Relaxed crystal structures

CaTiN2 (I-42d), relaxed in r2SCAN:
{"group": "I-42d", "cell": {"a": 5.378, "c": 7.91}, "sites": [["Ti", "4a", 0, 0, 0], ["Ca", "4b", 0, 0, 0.5], ["N", "8d", 0.1777, 0.25, 0.125]]}

SrLaTiN3 (C2/c), relaxed in r2SCAN:
{"group": "C2/c", "cell": {"a": 5.827, "b": 11.039, "c": 12.392, "beta": 88.52}, "sites": [["Sr", "8f", 0.7319, 0.7082, 0.1449], ["La", "8f", 0.7258, 0.3921, 0.0779], ["Ti", "8f", 0.7328, 1.0092, 0.1642], ["N", "8f", 0.6857, 0.1739, 0.1182], ["N", "8f", 0.7918, 0.9144, 0.0417], ["N", "4e", 0, 1.0013, 0.25], ["N", "4e", 0.5, 0.9248, 0.25]]}

LaYbTiN3 (C2/c), relaxed in r2SCAN:
{"group": "C2/c", "cell": {"a": 5.724, "b": 10.477, "c": 12.3, "beta": 84.53}, "sites": [["Yb", "8f", 0.7274, 0.7065, 0.1348], ["La", "8f", 0.737, 0.3917, 0.0785], ["Ti", "8f", 0.7256, 0.0059, 0.1675], ["N", "8f", 0.6254, 0.1651, 0.1151], ["N", "8f", 0.7994, 0.9031, 0.0419], ["N", "4e", 0, 0.0291, 0.25], ["N", "4e", 0.5, 0.8919, 0.25]]}

CaCeTiN3 (C2/c), relaxed in r2SCAN:
{"group": "C2/c", "cell": {"a": 5.723, "b": 10.552, "c": 12.226, "beta": 86.11}, "sites": [["Ca", "8f", 0.7259, 0.7098, 0.1368], ["Ce", "8f", 0.726, 0.3928, 0.0778], ["Ti", "8f", 0.7268, 0.0093, 0.1659], ["N", "8f", 0.6496, 0.1723, 0.1115], ["N", "8f", 0.8008, 0.9095, 0.0416], ["N", "4e", 0, 0.02, 0.25], ["N", "4e", 0.5, 0.9041, 0.25]]}

BaLaTiN3 (C2/c), relaxed in r2SCAN:
{"group": "C2/c", "cell": {"a": 5.946, "b": 11.311, "c": 12.555, "beta": 90.16}, "sites": [["Ba", "8f", 0.7332, 0.7098, 0.1469], ["La", "8f", 0.7221, 0.394, 0.0777], ["Ti", "8f", 0.7389, 0.013, 0.163], ["N", "8f", 0.7138, 0.1754, 0.1156], ["N", "8f", 0.7891, 0.9222, 0.0413], ["N", "4e", 0, 0.9899, 0.25], ["N", "4e", 0.5, 0.946, 0.25]]}

BaLaTiN3 (P21/c), relaxed in r2SCAN:
{"group": "P2_1/c", "cell": {"a": 6.243, "b": 12.5, "c": 6.027, "beta": 114.9}, "sites": [["Ba", "4e", 0.419, 0.1454, 0.4371], ["La", "4e", 0.7855, 0.0778, 0.0995], ["Ti", "4e", 0.0263, 0.1633, 0.7378], ["N", "4e", 0.3508, 0.1175, 0.892], ["N", "4e", 0.8437, 0.0418, 0.7195], ["N", "4e", 0.9401, 0.2672, 0.9241]]}

BaCeTiN3 (P21/c), relaxed in r2SCAN:
{"group": "P2_1/c", "cell": {"a": 6.187, "b": 12.403, "c": 6, "beta": 114.68}, "sites": [["Ba", "4e", 0.4224, 0.1456, 0.4332], ["Ce", "4e", 0.7841, 0.0747, 0.0935], ["Ti", "4e", 0.0266, 0.1637, 0.7348], ["N", "4e", 0.3529, 0.1162, 0.8925], ["N", "4e", 0.8467, 0.0405, 0.7258], ["N", "4e", 0.9383, 0.2711, 0.9148]]}

BaCeTiN3 (P21/c), relaxed in r2SCANh:
{"group": "P2_1/c", "cell": {"a": 6.188, "b": 12.392, "c": 5.999, "beta": 114.66}, "sites": [["Ba", "4e", 0.4215, 0.1457, 0.4343], ["Ce", "4e", 0.7843, 0.0753, 0.0942], ["Ti", "4e", 0.0262, 0.1636, 0.7352], ["N", "4e", 0.3515, 0.1167, 0.8913], ["N", "4e", 0.8456, 0.0412, 0.7248], ["N", "4e", 0.9392, 0.2705, 0.9168]]}

Ba2CeYTi2N6 (P21), relaxed in r2SCAN:
{"group": "P2_1", "cell": {"a": 6.113, "b": 12.157, "c": 6.012, "beta": 114.29}, "sites": [["Ba", "2a", 0.4229, 0.146, 0.1794], ["Ba", "2a", 0.5694, 0.8549, 0.3182], ["Ce", "2a", 0.7754, 0.0752, 0.8351], ["Y", "2a", 0.2105, 0.9285, 0.6659], ["Ti", "2a", 0.0222, 0.165, 0.4763], ["Ti", "2a", 0.9701, 0.8386, 0.0234], ["N", "2a", 0.3467, 0.1142, 0.6353], ["N", "2a", 0.8455, 0.0392, 0.4751], ["N", "2a", 0.9281, 0.2805, 0.6454], ["N", "2a", 0.6365, 0.8839, 0.8654], ["N", "2a", 0.1466, 0.9617, 0.0108], ["N", "2a", 0.058, 0.727, 0.8462]]}

Ba2LaCeTi2N6 (P21), relaxed in r2SCAN:
{"group": "P2_1", "cell": {"a": 6.215, "b": 12.447, "c": 6.014, "beta": 114.77}, "sites": [["Ba", "2a", 0.4194, 0.1455, 0.1829], ["Ba", "2a", 0.578, 0.8546, 0.3122], ["Ce", "2a", 0.783, 0.076, 0.8422], ["La", "2a", 0.2139, 0.9234, 0.6493], ["Ti", "2a", 0.0265, 0.1643, 0.4852], ["Ti", "2a", 0.9736, 0.8374, 0.0119], ["N", "2a", 0.3534, 0.119, 0.6374], ["N", "2a", 0.8431, 0.0428, 0.4748], ["N", "2a", 0.9458, 0.2697, 0.673], ["N", "2a", 0.6499, 0.8855, 0.8533], ["N", "2a", 0.1528, 0.9607, 0.0293], ["N", "2a", 0.0675, 0.732, 0.8326]]}

Ba2CeYTi2N6 (P-1), relaxed in r2SCAN:
{"group": "P-1", "cell": {"a": 6.105, "b": 12.156, "c": 6.012, "alpha": 89.54, "beta": 114.26, "gamma": 89.52}, "sites": [["Ba", "2i", 0.4215, 0.1481, 0.4319], ["Ba", "2i", 0.5676, 0.6437, 0.0702], ["Ce", "2i", 0.7847, 0.0747, 0.0943], ["Y", "2i", 0.2185, 0.5725, 0.4237], ["Ti", "2i", 0.0221, 0.1702, 0.7295], ["Ti", "2i", 0.9708, 0.6559, 0.7757], ["N", "2i", 0.3505, 0.119, 0.8911], ["N", "2i", 0.8457, 0.0437, 0.7268], ["N", "2i", 0.9235, 0.2837, 0.8948], ["N", "2i", 0.64, 0.6113, 0.6207], ["N", "2i", 0.1468, 0.5333, 0.7631], ["N", "2i", 0.0573, 0.7677, 0.5932]]}

Ba2CeYTi2N6 (Cc), relaxed in r2SCAN:
{"group": "Cc", "cell": {"a": 5.918, "b": 11.127, "c": 12.233, "beta": 90.87}, "sites": [["Ba", "4a", 0.73, 0.7109, 0.147], ["Ba", "4a", 0.2707, 0.2869, 0.8505], ["Ce", "4a", 0.7172, 0.3896, 0.075], ["Y", "4a", 0.2954, 0.6047, 0.9233], ["Ti", "4a", 0.7378, 0.0115, 0.1606], ["Ti", "4a", 0.2633, 0.9863, 0.8382], ["N", "4a", 0.7136, 0.1749, 0.1099], ["N", "4a", 0.2796, 0.8189, 0.8836], ["N", "4a", 0.7754, 0.9231, 0.0335], ["N", "4a", 0.1865, 0.0747, 0.9617], ["N", "4a", 0.0094, 0.9844, 0.2439], ["N", "4a", 0.5143, 0.9429, 0.26]]}
